Relaxed structures: Pm-3m BaNbO3(100) on Pnnm CaCl2(010)

3 cells of BaNbO3(100) on 2 of CaCl2(010), with [010] along [001]; the film is strained by +1.4% and +1.2% in the plane and −0.5% along its normal. The learned potential PET-MAD placed the film on the substrate, for up to three pairs of terminations. DFT then relaxed up to 6 Å on each side of the interface, with the rest of the substrate held and the rest of the film rigid, and the same atoms of each slab alone.

The interface (9 Ba, 12 Ca, 24 Cl, 9 Nb and 27 O atoms), relaxed in r2SCAN+rVV10:
81
Lattice="4.1424 0 0 0 12.407 0 0 0 44.8" pbc="T T F"
Cl 0.005 4.192 6.953
Cl 0.005 10.395 6.953
Ca 2.074 3.147 8.239
Ca 2.074 9.351 8.239
Cl 0.004 1.544 9.194
Cl 0.004 7.747 9.194
Cl 2.073 4.706 10.442
Cl 2.073 10.91 10.442
Ca 0 0 11.432
Ca 0 6.204 11.432
Cl 2.071 1.423 12.505
Cl 2.071 7.627 12.505
Cl 0 4.525 13.58
Cl 0 10.728 13.58
Ca 2.071 3.102 14.661
Ca 2.071 9.305 14.661
Cl 0 1.679 15.741
Cl 0 7.882 15.741
Cl 2.071 4.78 16.816
Cl 2.071 10.984 16.816
Ca 0 0 17.896
Ca 0 6.204 17.896
Cl 2.071 1.423 18.977
Cl 2.071 7.627 18.977
Cl 0 4.525 20.051
Cl 0 10.728 20.051
Ca 2.071 3.05 21.102
Ca 2.072 9.396 21.248
Cl 2.07 11.934 22.443
Cl 0 2.372 22.657
Cl 0.001 8.473 22.773
Ca 4.141 12.366 24.205
Cl 2.07 1.501 25.237
Cl 2.072 6.246 25.155
Cl 2.074 10.19 25.204
Ca 0.001 7.973 26.112
O 2.072 8.047 27.599
Nb 2.073 5.877 27.72
O 0.001 6.046 27.686
O 0.001 10.004 27.711
O 0 1.807 27.801
Nb 2.073 1.817 27.783
O 2.072 3.903 27.762
Nb 2.073 10.152 27.783
O 2.072 12.13 27.848
O 2.072 1.837 29.735
Ba 0.001 3.874 29.654
O 2.073 5.979 29.694
O 2.073 10.045 29.736
Ba 0.001 12.184 29.691
Ba 0.001 8.01 29.753
Nb 2.072 5.95 31.742
O 0.001 1.821 31.768
Nb 2.072 1.823 31.758
O 2.072 3.891 31.757
O 0.001 5.956 31.759
O 2.072 8.019 31.771
O 0.001 10.085 31.776
Nb 2.072 10.091 31.759
O 2.072 12.155 31.761
O 2.073 1.82 33.807
Ba 0 3.885 33.765
O 2.073 5.955 33.807
Ba 0 8.02 33.765
O 2.073 10.091 33.807
Ba 0 12.156 33.765
O 0.003 1.819 35.843
Nb 2.074 1.819 35.848
O 2.075 3.886 35.842
O 0.003 5.955 35.843
Nb 2.074 5.955 35.848
O 2.075 8.022 35.842
O 0.003 10.09 35.843
Nb 2.074 10.09 35.848
O 2.075 12.157 35.842
Ba 0.009 3.888 37.723
Ba 0.009 8.023 37.723
Ba 0.009 12.159 37.723
O 2.07 1.815 37.838
O 2.07 5.951 37.838
O 2.07 10.087 37.838

The strained slab of Pm-3m BaNbO3(100) alone (9 Ba, 9 Nb and 27 O atoms), relaxed in r2SCAN+rVV10:
45
Lattice="4.1424 0 0 0 12.407 0 0 0 24" pbc="T T F"
O 0.004 1.82 6.958
Nb 2.075 1.819 7.032
O 2.075 3.887 6.967
O 0.004 5.956 6.958
Nb 2.075 5.955 7.032
O 2.075 8.024 6.968
O 0.003 10.092 6.958
Nb 2.075 10.09 7.032
O 2.075 12.159 6.967
O 2.075 1.82 8.937
Ba 0.003 3.888 8.861
O 2.075 5.955 8.937
Ba 0.003 8.023 8.861
O 2.075 10.091 8.937
Ba 0.003 12.159 8.861
O 0.003 1.819 10.982
Nb 2.074 1.819 10.977
O 2.074 3.887 10.98
O 0.003 5.955 10.982
Nb 2.074 5.955 10.977
O 2.074 8.023 10.98
O 0.003 10.091 10.982
Nb 2.074 10.091 10.977
O 2.074 12.159 10.98
O 2.075 1.821 13.021
Ba 0.002 3.886 12.979
O 2.075 5.956 13.021
Ba 0.002 8.021 12.979
O 2.075 10.092 13.021
Ba 0.002 12.157 12.979
O 0.005 1.82 15.057
Nb 2.076 1.82 15.061
O 2.077 3.887 15.055
O 0.005 5.956 15.057
Nb 2.076 5.956 15.061
O 2.077 8.023 15.055
O 0.005 10.091 15.057
Nb 2.076 10.091 15.061
O 2.077 12.158 15.055
Ba 0.011 3.889 16.936
Ba 0.011 8.024 16.936
Ba 0.011 12.16 16.936
O 2.072 1.817 17.051
O 2.072 5.952 17.051
O 2.072 10.088 17.051

The interface (9 Ba, 12 Ca, 24 Cl, 9 Nb and 27 O atoms), relaxed in r2SCAN+rVV10:
81
Lattice="4.1424 0 0 0 12.407 0 0 0 44.8" pbc="T T F"
Cl 0.005 4.192 6.563
Cl 0.005 10.395 6.563
Ca 2.074 3.147 7.849
Ca 2.074 9.351 7.849
Cl 0.004 1.544 8.805
Cl 0.004 7.747 8.805
Cl 2.073 4.706 10.052
Cl 2.073 10.91 10.052
Ca 0 0 11.043
Ca 0 6.204 11.043
Cl 2.071 1.423 12.116
Cl 2.071 7.627 12.116
Cl 0 4.525 13.19
Cl 0 10.728 13.19
Ca 2.071 3.102 14.271
Ca 2.071 9.305 14.271
Cl 0 1.679 15.351
Cl 0 7.882 15.351
Cl 2.071 4.78 16.426
Cl 2.071 10.984 16.426
Ca 0 0 17.506
Ca 0 6.204 17.506
Cl 2.071 1.423 18.587
Cl 2.071 7.627 18.587
Cl 0 4.525 19.662
Cl 0 10.728 19.662
Ca 2.072 3.134 20.722
Ca 2.072 9.259 20.753
Cl 0.001 1.651 21.75
Cl 0.002 7.869 21.853
Cl 2.078 4.786 22.869
Cl 2.076 10.868 22.975
Ca 0.005 0.016 23.847
Ca 0.008 6.157 24.085
Cl 2.076 1.115 25.183
Cl 2.081 7.575 25.162
Ba 2.095 4.463 28.123
Ba 2.095 0.337 28.242
O 0.023 2.379 28.218
O 0.022 6.524 28.202
Ba 2.096 8.582 28.186
O 0.023 10.669 28.19
Nb 0.024 2.399 30.137
Nb 0.024 6.515 30.127
O 2.094 6.517 30.14
O 0.024 8.59 30.149
Nb 0.024 10.655 30.133
O 2.095 10.654 30.149
O 0.024 0.318 30.17
O 2.095 2.396 30.156
O 0.024 4.457 30.155
Ba 2.095 0.319 32.236
O 0.024 2.388 32.168
Ba 2.095 4.455 32.227
O 0.024 6.526 32.161
Ba 2.095 8.586 32.23
O 0.024 10.653 32.16
O 0.025 0.318 34.217
Nb 0.024 2.385 34.215
O 2.095 2.385 34.216
O 0.025 4.453 34.217
Nb 0.024 6.52 34.215
O 2.095 6.52 34.216
O 0.025 8.589 34.217
Nb 0.024 10.656 34.215
O 2.095 10.656 34.216
Ba 2.091 0.315 36.319
O 0.023 2.384 36.26
Ba 2.091 4.451 36.319
O 0.023 6.52 36.26
Ba 2.091 8.587 36.319
O 0.023 10.655 36.26
O 0.022 0.318 38.247
Nb 0.022 2.385 38.183
O 2.093 2.385 38.243
O 0.022 4.453 38.247
Nb 0.022 6.521 38.183
O 2.093 6.521 38.243
O 0.022 8.589 38.247
Nb 0.022 10.657 38.183
O 2.093 10.656 38.243

The strained slab of Pm-3m BaNbO3(100) alone (9 Ba, 9 Nb and 27 O atoms), relaxed in r2SCAN+rVV10:
45
Lattice="4.1424 0 0 0 12.407 0 0 0 24" pbc="T T F"
O 0.034 2.349 6.991
O 0.034 6.485 6.991
O 0.034 10.621 6.991
Ba 2.107 0.282 7.051
Ba 2.107 4.418 7.051
Ba 2.107 8.554 7.051
Nb 0.035 2.35 8.938
O 2.106 2.35 8.943
Nb 0.035 6.486 8.938
O 2.106 6.486 8.943
Nb 0.035 10.621 8.938
O 2.106 10.621 8.943
O 0.035 0.282 8.951
O 0.035 4.418 8.951
O 0.035 8.553 8.951
Ba 2.106 0.282 11.04
O 0.035 2.35 10.963
Ba 2.106 4.418 11.04
O 0.035 6.486 10.963
Ba 2.106 8.553 11.04
O 0.035 10.621 10.963
O 0.036 0.283 13.019
Nb 0.035 2.35 13.018
O 2.105 2.35 13.019
O 0.036 4.419 13.019
Nb 0.035 6.486 13.018
O 2.105 6.486 13.019
O 0.036 8.554 13.019
Nb 0.035 10.621 13.018
O 2.105 10.621 13.019
Ba 2.102 0.281 15.122
O 0.034 2.349 15.063
Ba 2.102 4.416 15.122
O 0.034 6.485 15.063
Ba 2.102 8.552 15.122
O 0.034 10.621 15.063
O 0.033 0.283 17.05
Nb 0.033 2.351 16.986
O 2.104 2.35 17.046
O 0.033 4.419 17.05
Nb 0.033 6.486 16.986
O 2.104 6.486 17.046
O 0.033 8.554 17.05
Nb 0.033 10.622 16.986
O 2.104 10.622 17.046
